Relaxed surfaces of Ni5Al6 (Immm)

Miller indices refer to the conventional cell with roughly a = 4.0 Å, b = 5.8 Å, c = 11.9 Å. A slab's termination, or an adsorbate's site, needn't be the most stable one. Unless it was free, the lattice is the bulk crystal's, which may come from another functional.

A (134) slab (42 Al and 35 Ni atoms), relaxed in r2SCAN:
77
Lattice="6.9189 0 0 -1.0648 13.2732 0 0 0 24.2226" pbc="T T F"
Al 2.158 1.166 7.11
Ni 0.002 0.281 7.315
Al 3.46 12.903 7.255
Al 5.734 11.229 7.38
Ni 1.19 12.093 7.552
Al 1.09 9.685 7.702
Ni 3.415 10.54 7.741
Ni 5.625 8.89 8.026
Al 3.3 8.13 8.054
Al 5.655 6.438 8.169
Ni 0.965 7.351 8.192
Al 1.084 4.929 8.419
Al 3.429 3.314 8.63
Ni 5.754 4.079 8.706
Al 5.706 1.685 8.787
Ni 1.122 2.502 8.816
Ni 3.407 0.857 9.149
Ni 4.575 12.484 9.432
Al 0.03 13.256 9.369
Ni -0.131 10.85 9.614
Al 2.244 11.591 9.604
Al 4.495 10.017 9.8
Al -0.023 8.446 10.026
Al 2.233 6.799 10.139
Ni 4.593 7.573 10.159
Al 4.478 5.16 10.355
Ni -0.088 5.989 10.411
Ni 2.198 4.331 10.568
Ni 4.498 2.685 10.822
Al -0.078 3.508 10.752
Al 2.137 1.888 11.042
Ni 6.705 1.084 11.057
Al 4.397 0.256 11.275
Al 5.752 11.96 11.535
Al 1.085 10.363 11.708
Ni 3.447 11.125 11.715
Al 3.325 8.691 11.915
Ni 5.671 9.508 11.933
Ni 1.044 7.873 12.111
Ni 3.337 6.238 12.29
Al 5.683 7.055 12.308
Ni 5.56 4.622 12.508
Al 1.004 5.383 12.515
Al 3.256 3.786 12.688
Al 5.676 2.217 12.948
Al 1.016 0.585 13.181
Ni 3.368 1.39 13.166
Ni 4.509 13.062 13.4
Al 2.167 12.239 13.471
Ni -0.109 11.416 13.654
Ni 2.177 9.758 13.812
Al 4.53 10.586 13.868
Ni 4.415 8.174 14.064
Al -0.145 8.948 14.083
Al 2.112 7.301 14.197
Al 4.513 5.73 14.422
Al -0.155 4.156 14.619
Ni 2.22 4.897 14.608
Ni 4.433 3.262 14.791
Al 2.059 2.491 14.854
Ni 6.665 1.616 15.074
Al 4.366 0.789 15.435
Ni 0.967 13.245 15.406
Ni 3.254 11.668 15.517
Al 5.579 12.433 15.593
Al 1.005 10.818 15.804
Ni 1.124 8.396 16.031
Al 3.353 9.309 16.054
Ni 3.382 6.857 16.196
Al 5.708 7.617 16.169
Ni 5.592 5.207 16.482
Al 0.999 6.061 16.52
Ni 0.899 3.654 16.67
Al 3.273 4.517 16.842
Ni 3.151 2.192 16.908
Al 5.548 2.843 16.967
Al 0.996 1.307 17.112

A (013) slab (24 Al and 20 Ni atoms), relaxed in r2SCAN:
44
Lattice="4.0005 0 0 2.0003 10.5083 0 0 0 27.0732" pbc="T T F"
Ni 4.001 9.386 7.291
Al 4.001 0.123 7.714
Al 2.001 3.586 7.828
Al 4.001 7.057 7.925
Ni 2.001 8.305 8.572
Ni 2.001 1.189 8.667
Ni 4.001 4.708 8.67
Al 4.001 2.395 9.311
Al 2.001 5.987 9.407
Al 4.001 9.365 9.549
Ni 4.001 0.096 10.299
Ni 2 3.609 10.275
Al 4.001 4.881 11.05
Al 2.001 8.211 11.022
Al 2 1.293 11.122
Ni 4.001 2.53 11.797
Ni 4.001 9.492 11.939
Ni 2.001 5.933 11.983
Al 4.001 7.171 12.635
Al 2 3.598 12.728
Al 4 0.246 12.77
Ni 4 4.864 13.548
Ni 2 8.378 13.525
Al 4.001 2.488 14.303
Al 4 9.644 14.345
Al 2 6.071 14.438
Ni 2 3.75 15.135
Ni 4 7.31 15.09
Ni 4 0.204 15.276
Al 2 1.44 15.951
Al 2 8.361 16.023
Al 4 5.031 16.051
Ni 4 2.638 16.774
Ni 4 9.633 16.798
Al 2 3.877 17.524
Al 4 7.255 17.666
Al 4 0.339 17.762
Ni 2 1.545 18.406
Ni 2 8.534 18.403
Ni 4 4.937 18.502
Al 2 6.186 19.148
Al 4 9.656 19.245
Al 4 2.611 19.359
Ni 1.999 3.856 19.783

A (125) slab (42 Al and 35 Ni atoms), relaxed in r2SCAN:
77
Lattice="8.9375 0 0 -3.5103 9.218 0 0 0 25.2368" pbc="T T F"
Al 0.051 7.87 7.102
Ni 2.653 0.927 7.161
Al 1.837 3.299 7.224
Ni 1.07 5.623 7.309
Al 4.372 2.569 7.606
Al 2.758 7.235 7.56
Ni 3.572 4.905 7.74
Al 5.382 6.475 8.007
Al 7.087 1.806 8.095
Ni 6.128 4.098 8.262
Ni 4.531 8.738 8.289
Al 0.83 1.184 8.633
Ni -0.134 3.466 8.623
Al -0.963 5.734 8.568
Ni -1.795 8.094 8.738
Al 3.536 0.484 9.245
Ni 0.877 7.344 9.335
Al 1.72 4.994 9.413
Al 2.659 8.958 9.717
Ni 5.369 2.031 9.892
Al 4.375 4.287 9.865
Ni 3.543 6.635 9.889
Ni 6.177 5.92 10.289
Ni 7.992 1.333 10.395
Al 7.153 3.671 10.401
Al 5.375 8.205 10.457
Ni 1.694 0.597 10.943
Al 0.842 2.942 10.868
Al -0.946 7.426 10.97
Al 3.466 2.194 11.419
Al 1.687 6.74 11.527
Ni 0.879 9.097 11.476
Ni 2.677 4.5 11.601
Ni 3.489 8.353 11.975
Al 6.202 1.438 12.113
Ni 5.295 3.748 12.106
Al 4.476 6.108 12.095
Ni -0.982 3.03 12.618
Al -1.835 5.397 12.562
Al -0.129 0.663 12.675
Ni 1.678 2.311 13.131
Al 0.771 4.622 13.124
Al -1.013 9.169 13.141
Ni -0.026 6.924 13.261
Ni 4.297 1.559 13.636
Al 1.776 8.537 13.709
Al 3.507 3.865 13.818
Ni 2.585 6.18 13.761
Ni 5.28 5.462 14.294
Al 4.409 7.851 14.267
Al 6.132 3.117 14.368
Al -0.179 2.388 14.836
Ni -1.018 4.727 14.842
Al -1.912 7.072 14.78
Ni 0.796 0.139 14.948
Ni 1.605 4.028 15.345
Ni -0.08 8.642 15.347
Al 2.599 1.772 15.372
Al 0.804 6.319 15.52
Al 5.254 1.065 15.824
Ni 2.586 7.933 15.902
Al 3.437 5.575 15.991
Ni 5.258 7.183 16.499
Ni 7.108 2.593 16.613
Al 6.144 4.875 16.603
Al 7.937 0.325 16.669
Ni -1.068 6.539 16.948
Ni 0.845 1.961 16.975
Al -0.113 4.253 17.142
Al -1.919 8.802 17.23
Ni 3.401 1.154 17.496
Al 2.602 3.49 17.631
Al 0.705 8.042 17.677
Ni 5.903 0.436 17.927
Al 5.137 2.76 18.013
Ni 4.32 5.132 18.075
Al 3.412 7.407 18.135

A (110) slab (48 Al and 40 Ni atoms), relaxed in r2SCAN:
88
Lattice="7.02 0 0 0 11.9249 0 0 0 27.1294" pbc="T T F"
Ni 5.868 1.974 7.33
Ni 5.868 9.951 7.33
Al 4.622 0 7.834
Al 1.2 1.989 7.764
Al 4.666 4.004 7.772
Al 4.666 7.921 7.772
Al 1.2 9.936 7.764
Al 1.172 5.962 8.108
Ni 3.506 2.017 8.626
Ni 6.985 3.908 8.649
Ni 6.985 8.017 8.649
Ni 3.506 9.908 8.626
Ni 0.036 0 8.651
Ni 3.552 5.962 8.727
Al 2.396 0 9.394
Al 2.32 3.984 9.38
Al 5.865 5.962 9.365
Al 2.32 7.941 9.38
Al 5.804 1.92 9.573
Al 5.804 10.005 9.573
Ni 1.19 1.963 10.282
Ni 4.65 3.991 10.316
Ni 4.65 7.933 10.316
Ni 1.19 9.962 10.282
Al 0.015 4.053 11.04
Al 0.015 7.871 11.04
Al 3.515 1.917 11.071
Al 3.374 5.962 11.136
Al 3.515 10.008 11.071
Al 6.954 0 11.16
Ni 5.798 2.09 11.947
Ni 2.286 3.874 11.899
Ni 5.789 5.962 11.927
Ni 2.286 8.051 11.899
Ni 5.798 9.835 11.947
Ni 2.297 0 11.957
Al 4.69 0 12.691
Al 1.168 5.962 12.679
Al 1.068 1.936 12.776
Al 4.561 4.037 12.766
Al 4.561 7.888 12.766
Al 1.068 9.989 12.776
Ni 6.93 3.994 13.549
Ni 6.93 7.931 13.549
Ni 3.419 1.968 13.58
Ni 3.419 9.957 13.58
Al 5.788 1.925 14.364
Al 2.261 4.026 14.354
Al 5.66 5.962 14.438
Al 2.261 7.899 14.354
Al 5.788 10 14.364
Al 2.161 0 14.45
Ni 4.561 0 15.203
Ni 1.043 2.088 15.23
Ni 4.552 3.873 15.182
Ni 1.032 5.962 15.173
Ni 4.552 8.052 15.182
Ni 1.043 9.837 15.23
Al 6.975 0 15.994
Al 3.396 5.962 15.97
Al 3.315 1.909 16.09
Al 6.834 4.046 16.058
Al 6.834 7.879 16.058
Al 3.315 10.016 16.09
Ni 5.7 1.971 16.813
Ni 2.14 4 16.847
Ni 2.14 7.925 16.847
Ni 5.7 9.954 16.813
Al 4.545 4.042 17.556
Al 4.545 7.883 17.556
Al 1.009 1.979 17.749
Al 0.933 5.962 17.736
Al 1.009 9.946 17.749
Al 4.484 0 17.765
Ni 6.797 0 18.402
Ni 3.364 2.054 18.481
Ni 6.843 3.946 18.504
Ni 3.294 5.962 18.478
Ni 6.843 7.979 18.504
Ni 3.364 9.871 18.481
Al 2.157 0 19.021
Al 5.727 5.962 19.296
Al 5.684 1.958 19.358
Al 2.129 3.974 19.365
Al 2.129 7.951 19.365
Al 5.684 9.967 19.358
Ni 4.482 3.989 19.799
Ni 4.482 7.936 19.799

A (011) slab (12 Al and 10 Ni atoms), relaxed in r2SCAN:
22
Lattice="4.0005 0 0 2.0003 6.6235 0 0 0 23.5233" pbc="T T F"
Al 4.001 3.721 7.107
Ni 4.001 6.016 7.615
Al 2 1.855 7.818
Ni 2 4.266 8.28
Al 4.001 0.096 8.603
Ni 4.001 2.498 9.185
Al 4.001 4.896 9.692
Ni 2 0.739 10.039
Al 2 3.177 10.527
Ni 2 5.634 10.86
Al 4.001 1.417 11.345
Al 4.001 6.119 12.178
Ni 2 1.903 12.663
Al 2 4.359 12.997
Ni 4.001 0.174 13.484
Al 4.001 2.64 13.831
Ni 4.001 5.038 14.338
Al 2 0.816 14.921
Ni 2 3.27 15.243
Al 2 5.681 15.706
Ni 4.001 1.52 15.908
Al 4.001 3.816 16.417

A (213) slab (42 Al and 35 Ni atoms), relaxed in r2SCAN with the first 30 atoms held:
77
Lattice="6.9189 0 0 -3.2659 11.6519 0 0 0 26.8088" pbc="T T F"
Al 1.122 2.492 11.232
Al 0.036 6.255 11.294
Al -0.949 10.227 11.285
Ni 3.472 3.141 11.698
Ni 2.382 7.025 11.697
Al 5.818 3.911 12.101
Al 3.537 11.592 12.11
Al 4.732 7.674 12.164
Ni 2.194 0.686 12.514
Ni 1.256 4.523 12.589
Ni 0.092 8.43 12.551
Al 2.37 9.186 12.938
Al 4.55 1.297 13.001
Al 3.566 5.269 12.992
Ni -0.022 2.067 13.404
Ni -2.199 9.835 13.405
Al 1.132 6.634 13.817
Al 0.147 10.605 13.808
Al 2.328 2.716 13.87
Ni 3.442 7.38 14.22
Ni 4.606 3.472 14.258
Ni 2.504 11.217 14.295
Al -0.035 4.228 14.645
Al 1.161 0.311 14.698
Al -1.121 7.991 14.708
Ni 2.315 4.877 15.111
Ni 1.226 8.761 15.111
Al 5.646 1.676 15.524
Al 4.661 5.647 15.515
Al 3.576 9.41 15.577
Al 3.527 3.152 7.117
Ni 6.889 0.072 7.641
Ni 5.719 3.896 7.558
Al 2.316 0.67 7.829
Al 1.119 4.582 7.953
Ni 4.624 1.358 8.322
Ni 3.441 5.193 8.388
Al 0.023 2.194 8.648
Al -1.108 5.998 8.634
Al -2.12 9.899 8.698
Ni 2.368 2.745 9.178
Ni 1.211 6.655 9.225
Ni 0.129 10.624 9.169
Al 3.53 7.405 9.417
Al 4.7 3.511 9.612
Al 2.429 11.193 9.599
Ni 1.125 0.38 10.032
Ni -1.032 8.092 9.954
Al 1.281 8.836 10.342
Al 2.291 4.888 10.431
Al 3.485 0.976 10.454
Ni 4.596 5.66 10.808
Ni 3.662 9.431 10.822
Ni 5.759 1.74 10.87
Ni -1.061 10.163 15.932
Ni 1.037 2.446 16.046
Ni 0.109 6.241 16.001
Al 1.215 10.931 16.328
Al 2.415 7.023 16.378
Al 3.407 3.049 16.467
Ni 5.707 3.853 16.829
Ni 3.586 11.543 16.822
Al 0.021 8.374 17.184
Al 2.235 0.658 17.285
Al 1.166 4.497 17.397
Ni 3.491 5.249 17.584
Ni 4.521 1.274 17.661
Ni 2.383 9.18 17.661
Al -0.223 2.045 18.052
Al -1.099 5.923 18.18
Al -2.213 9.785 18.182
Ni 1.287 6.702 18.42
Ni 0.099 10.46 18.406
Al 3.61 7.345 18.842
Al 2.281 11.248 18.919
Ni -1.011 8.041 19.233
Al 1.183 8.731 19.695

A (132) slab (42 Al and 35 Ni atoms), relaxed in r2SCAN:
77
Lattice="6.9189 0 0 -1.0445 11.9501 0 0 0 25.4606" pbc="T T F"
Al 1.036 11.355 7.119
Ni 0.936 6.899 7.301
Al 1.049 2.042 7.386
Al 0.023 4.702 7.58
Ni -0.093 9.343 7.666
Ni 6.866 0.026 7.85
Al 5.629 7.206 7.892
Ni 5.817 2.571 8.164
Al 4.603 9.889 8.232
Al 4.589 0.445 8.37
Ni 4.743 5.029 8.427
Al 3.477 3.026 8.563
Al 2.414 5.648 8.777
Ni 2.304 10.332 8.834
Ni 2.309 0.902 9.146
Al 1.285 8.161 9.223
Ni 1.224 3.462 9.378
Al -0.016 10.722 9.61
Ni 0.078 6.001 9.746
Al -0.062 1.289 9.925
Ni 5.856 8.52 10.003
Al 5.822 3.852 10.185
Al 4.59 6.468 10.307
Ni 4.498 1.806 10.477
Al 3.517 9.042 10.564
Ni 3.419 4.329 10.773
Al 2.439 11.58 10.904
Ni 2.31 6.894 11.055
Al 2.209 2.215 11.235
Ni 1.194 9.476 11.351
Al 1.116 4.757 11.559
Ni 1.163 0.052 11.672
Al 0.037 7.303 11.81
Al 5.743 9.946 11.979
Ni 5.66 5.239 12.164
Al 5.718 0.549 12.258
Ni 4.598 7.781 12.417
Al 4.622 3.071 12.573
Ni 3.47 10.348 12.73
Al 3.362 5.674 12.887
Ni 3.385 0.964 13.044
Al 2.266 8.196 13.203
Ni 2.324 3.506 13.297
Al 1.196 10.749 13.481
Al 1.028 1.442 13.651
Ni -0.099 8.693 13.789
Al -0.051 3.988 13.902
Ni 5.745 11.22 14.11
Al 5.774 6.53 14.225
Ni 5.673 1.851 14.405
Al 4.5 9.116 14.557
Ni 4.565 4.416 14.688
Al 3.422 11.653 14.896
Ni 3.485 6.939 14.984
Al 3.394 2.277 15.153
Al 2.162 4.893 15.276
Ni 2.128 0.225 15.457
Al 1.127 7.456 15.535
Ni 0.986 2.744 15.715
Al 0.037 9.973 15.85
Ni -0.16 5.283 16.083
Al 6.698 0.584 16.238
Ni 5.674 7.843 16.314
Ni 4.635 10.363 16.627
Al 5.57 3.097 16.683
Al 4.507 5.719 16.897
Ni 3.241 3.716 17.034
Al 3.395 8.3 17.091
Al 2.337 10.806 17.228
Ni 2.167 6.174 17.297
Al 2.355 1.539 17.569
Ni 1.118 8.719 17.61
Ni 0.113 11.352 17.795
Al 1.042 4.043 17.88
Al 0.016 6.703 18.074
Ni 0.129 1.846 18.16
Al 5.904 9.34 18.341

A (017) slab (42 Al and 35 Ni atoms), relaxed in r2SCAN with the first 33 atoms held:
77
Lattice="4.0005 0 0 2.0003 21.0522 0 0 0 27.2092" pbc="T T F"
Al 2 1.956 11.322
Al 2 16.796 11.689
Ni 4.001 3.256 11.861
Al 4.001 10.684 11.891
Al 2 4.64 12.114
Ni 4.001 18.238 12.05
Ni 2 12.142 12.322
Al 2 19.644 12.53
Ni 4.001 6.047 12.594
Al 4.001 13.601 12.753
Ni 4.001 21.029 12.783
Al 2 7.489 12.955
Al 4.001 1.276 13.323
Ni 4.001 8.788 13.495
Al 4.001 16.216 13.525
Ni 2 2.718 13.684
Al 2 10.173 13.748
Ni 2 17.675 13.956
Al 4.001 4.124 14.164
Ni 4.001 11.58 14.228
Ni 2 5.509 14.417
Al 4.001 19.133 14.387
Al 2 13.021 14.589
Al 4.001 6.809 14.956
Ni 4.001 14.321 15.129
Al 2 0.697 15.159
Ni 2 8.25 15.318
Al 2 15.705 15.382
Ni 4.001 2.155 15.59
Al 4.001 9.657 15.797
Ni 4.001 17.112 15.862
Al 2 3.613 16.02
Ni 2 11.041 16.051
Al 2 15.264 7.05
Ni 4.001 16.539 7.544
Al 2 17.998 7.798
Ni 2 10.617 7.964
Al 4.001 11.936 7.981
Ni 2 13.241 8.572
Al 2 20.762 8.599
Al 4.001 14.583 8.826
Ni 2 1.049 9.17
Al 2 8.603 9.308
Al 4.001 2.48 9.417
Ni 2 16.005 9.396
Ni 4.001 9.992 9.523
Al 4.001 17.472 9.687
Al 2 11.295 10.112
Al 4.001 5.225 10.219
Ni 2 18.78 10.202
Ni 4.001 12.7 10.443
Al 4.001 20.16 10.466
Ni 2 6.613 10.753
Al 2 14.099 10.888
Ni 4.001 0.506 11.008
Al 4.001 8.032 11.028
Ni 4.001 15.482 11.154
Al 2 18.512 16.236
Al 4.001 12.358 16.675
Ni 4.001 19.836 16.749
Al 2 6.237 16.876
Ni 2 13.817 16.855
Al 4.001 0.146 16.997
Ni 4.001 7.675 17.181
Ni 2 1.546 17.418
Al 4.001 15.142 17.489
Al 2 9.018 17.615
Ni 2 16.58 17.664
Al 4.001 2.937 17.807
Al 4.001 17.848 18.31
Ni 2 4.272 18.397
Ni 2 19.314 18.49
Al 4.001 5.653 18.611
Al 4.001 20.619 19.135
Ni 4.001 0.945 19.242
Al 2 2.259 19.87
Ni 4.001 3.61 19.935

A (015) slab (30 Al and 25 Ni atoms), relaxed in r2SCAN with the first 21 atoms held:
55
Lattice="4.0005 0 0 2.0003 15.6055 0 0 0 25.9489" pbc="T T F"
Al 4.001 13.885 10.987
Ni 4.001 9.177 11.164
Al 4.001 4.313 11.398
Ni 2 15.234 11.611
Al 2 10.413 11.836
Ni 2 5.718 11.979
Al 2 1.024 12.122
Ni 4.001 11.809 12.347
Al 4.001 7.124 12.56
Ni 4.001 2.26 12.794
Al 2 13.157 12.971
Al 2 3.61 13.191
Ni 4.001 14.508 13.368
Al 4.001 9.644 13.602
Ni 4.001 4.959 13.815
Al 4.001 0.138 14.04
Ni 2 11.049 14.183
Al 2 6.355 14.326
Ni 2 1.534 14.551
Al 4.001 12.455 14.764
Ni 4.001 7.591 14.999
Al 2 9.376 7.054
Ni 2 4.658 7.484
Al 4.001 5.973 7.637
Ni 4.001 10.593 7.681
Al 2 12.028 8.093
Ni 2 7.203 8.365
Al 2 2.514 8.606
Al 4.001 8.518 8.761
Ni 4.001 3.875 8.968
Al 2 14.659 9.159
Ni 2 9.875 9.468
Al 2 5.108 9.691
Ni 2 0.388 9.841
Al 4.001 11.304 9.91
Ni 4.001 6.472 10.171
Al 4.001 1.768 10.261
Ni 2 12.545 10.586
Al 2 7.819 10.751
Al 4.001 2.923 15.232
Al 2 8.926 15.395
Ni 2 4.273 15.611
Ni 4.001 10.264 15.945
Al 4.001 14.976 15.883
Ni 4.001 0.778 16.34
Al 4.001 5.489 16.349
Al 2 11.615 16.472
Ni 2 6.908 16.667
Al 2 2.052 16.922
Ni 4.001 12.875 17.195
Al 4.001 8.131 17.448
Al 2 14.23 17.56
Ni 2 9.502 17.712
Al 4.001 10.73 18.474
Ni 2 12.065 18.663

A (101) slab (36 Al and 30 Ni atoms), relaxed in r2SCAN:
66
Lattice="5.7686 0 0 0 12.5781 0 0 0 25.3583" pbc="T T F"
Ni 0 12.518 7.255
Al 1.419 1.859 7.616
Al 4.349 1.859 7.616
Al 1.438 8.321 7.615
Al 4.331 8.321 7.615
Ni 0 3.7 8.286
Ni 2.884 3.655 8.323
Ni 2.884 10.032 8.275
Ni 0 10.121 8.3
Al 1.421 5.59 8.778
Al 4.348 5.59 8.778
Al 1.536 11.912 8.94
Al 4.233 11.912 8.94
Ni 0 7.528 9.353
Ni 2.884 1.292 9.533
Ni 2.884 7.484 9.47
Ni 0 1.207 9.599
Al 1.398 3.173 10.161
Al 4.371 3.173 10.161
Al 1.465 9.439 10.171
Al 4.304 9.439 10.171
Ni 2.884 5.007 10.778
Ni 0 11.283 10.851
Al 1.382 6.847 11.336
Al 4.387 6.847 11.336
Al 1.498 0.545 11.412
Al 4.271 0.545 11.412
Ni 0 2.412 12.019
Ni 2.884 8.676 12.045
Ni 2.884 2.516 12.053
Ni 0 8.788 12.105
Al 1.352 4.397 12.663
Al 4.417 4.397 12.663
Al 1.532 10.653 12.695
Al 4.236 10.653 12.695
Ni 2.884 0.06 13.339
Ni 2.884 6.262 13.253
Ni 0 6.374 13.313
Ni 0 12.534 13.306
Al 1.386 1.927 13.947
Al 4.382 1.927 13.947
Al 1.503 8.203 14.023
Al 4.266 8.203 14.023
Ni 2.884 3.767 14.507
Ni 0 10.043 14.58
Al 1.419 5.611 15.188
Al 4.349 5.611 15.188
Al 1.486 11.877 15.197
Al 4.282 11.877 15.197
Ni 0 1.18 15.825
Ni 2.884 1.265 15.759
Ni 0 7.566 15.888
Ni 2.884 7.522 16.005
Al 1.348 3.138 16.418
Al 4.42 3.138 16.418
Al 1.464 9.46 16.58
Al 4.305 9.46 16.58
Ni 0 11.395 17.035
Ni 2.884 4.929 17.058
Ni 0 5.018 17.083
Ni 2.884 11.35 17.072
Al 1.465 0.613 17.742
Al 4.303 0.613 17.742
Al 1.446 6.728 17.743
Al 4.322 6.728 17.743
Ni 2.884 2.532 18.104

A (114) slab (30 Al and 25 Ni atoms), relaxed in r2SCAN:
55
Lattice="7.02 0 0 1.0495 8.8757 0 0 0 24.5291" pbc="T T F"
Al 3.541 8.526 7.139
Ni 7.16 5.449 7.283
Al 3.546 2.106 7.408
Al 4.811 4.741 7.593
Ni 1.271 7.905 7.69
Al 5.877 7.307 7.943
Ni 1.287 1.51 7.956
Al 5.935 0.95 8.271
Ni 2.477 4.073 8.259
Ni 3.551 6.599 8.493
Al 7.114 3.495 8.594
Al 1.29 6.067 9.209
Ni 4.808 2.954 9.305
Al 2.403 8.586 9.628
Ni 5.9 5.457 9.721
Al 2.453 2.259 9.895
Ni 7.019 8 10.067
Al 3.558 4.871 10.261
Ni 7.077 1.706 10.4
Al 4.648 7.415 10.541
Ni 1.217 4.184 10.731
Al 4.743 1.059 10.855
Al 5.951 3.658 11.388
Ni 2.503 0.52 11.633
Al 7.133 6.154 11.752
Ni 3.608 3.014 11.95
Al 1.223 8.699 12.068
Ni 4.74 5.576 12.265
Al 1.238 2.453 12.461
Ni 5.873 8.137 12.579
Al 2.348 4.997 12.777
Ni 5.928 1.756 12.897
Al 3.529 7.494 13.141
Al 3.688 1.217 13.674
Ni 1.244 6.968 13.798
Al 4.833 3.737 13.988
Ni 1.354 0.569 14.129
Al 5.923 6.281 14.268
Ni 2.461 3.151 14.462
Al 5.978 0.016 14.634
Ni 3.58 5.695 14.808
Al 7.078 2.565 14.902
Ni 4.673 8.197 15.225
Al 1.17 5.085 15.32
Al 2.366 7.656 15.935
Ni 5.929 4.552 16.036
Al 2.496 1.326 16.258
Ni 7.004 7.079 16.27
Ni 0.124 0.765 16.573
Al 3.603 3.845 16.586
Ni 1.19 3.247 16.839
Al 4.67 6.41 16.936
Al 4.885 0.17 17.121
Ni 2.32 5.702 17.246
Al 5.939 2.625 17.39

A (013) slab (24 Al and 20 Ni atoms), relaxed in r2SCAN with the first 17 atoms held:
44
Lattice="4.0005 0 0 2.0003 10.5083 0 0 0 26.2992" pbc="T T F"
Al 2 8.248 11.037
Al 4.001 4.88 11.055
Al 2 1.307 11.157
Ni 4.001 2.544 11.828
Ni 4.001 9.5 11.9
Ni 2 5.948 11.972
Al 4.001 7.185 12.643
Al 2 3.612 12.745
Al 4.001 0.244 12.763
Ni 4.001 4.87 13.537
Ni 2 8.373 13.536
Al 4.001 2.49 14.31
Al 4.001 9.63 14.328
Al 2 6.057 14.43
Ni 4.001 7.294 15.101
Ni 4.001 0.19 15.245
Ni 2 3.742 15.173
Ni 2 5.82 7.323
Ni 4.001 9.473 7.254
Al 4.001 0.16 7.732
Al 4.001 7.096 7.739
Al 2 3.502 7.786
Ni 2 8.291 8.491
Ni 4.001 4.737 8.602
Ni 2 1.206 8.684
Al 4.001 2.414 9.353
Al 4.001 9.34 9.512
Al 2 6.041 9.558
Ni 4.001 0.098 10.285
Ni 2 3.615 10.264
Al 2 1.43 15.926
Al 4.001 5.016 16.048
Al 2 8.347 16.016
Ni 4.001 2.649 16.775
Ni 4.001 9.609 16.77
Al 4.001 0.312 17.744
Al 2 3.824 17.691
Al 4.001 7.267 17.661
Ni 2 1.484 18.34
Ni 4.001 4.93 18.434
Ni 2 8.524 18.389
Al 2 6.158 19.022
Al 4.001 9.655 19.234
Al 4.001 2.626 19.255

A (110) slab (24 Al and 20 Ni atoms), relaxed in r2SCAN with the first 17 atoms held:
44
Lattice="6.9189 0 0 -3.3576 6.0496 0 0 0 26.3319" pbc="T T F"
Ni 1.157 1.965 11.124
Ni 4.725 3.937 11.124
Ni 1.149 6.042 11.124
Al 2.369 4.024 11.901
Al 5.797 1.89 11.97
Al -1.161 5.986 11.97
Ni 3.447 1.939 12.767
Ni 0.022 3.955 12.767
Al 1.101 1.87 13.634
Al 4.591 4.004 13.565
Al 1.273 5.958 13.565
Ni 5.663 1.957 14.411
Ni 2.313 3.929 14.411
Ni -1.037 5.901 14.411
Al 3.525 5.988 15.188
Al 3.353 1.901 15.257
Al 0.035 3.854 15.257
Al 5.798 1.992 7.041
Al -1.072 6.036 7.041
Al 2.371 4.028 7.282
Ni 0.018 0.03 7.94
Ni 3.511 1.961 7.884
Ni 0.011 4.021 7.884
Al 1.194 2.028 8.58
Al 4.642 4.009 8.596
Al 1.252 6.004 8.596
Ni 5.795 1.986 9.529
Ni -1.076 6.03 9.529
Al 3.431 2.059 10.268
Al 0.135 3.999 10.268
Al 3.491 5.931 10.35
Ni 4.569 3.903 16.048
Ni 1.195 5.889 16.048
Al 5.783 1.885 16.789
Al -1.158 5.971 16.789
Al 2.262 3.843 16.947
Ni 3.471 1.849 17.733
Ni -0.068 3.933 17.733
Ni 3.457 5.872 17.699
Al 1.134 1.927 18.454
Al 4.553 3.864 18.61
Al 1.169 5.856 18.61
Ni 5.752 1.819 19.039
Ni -1.201 5.912 19.039
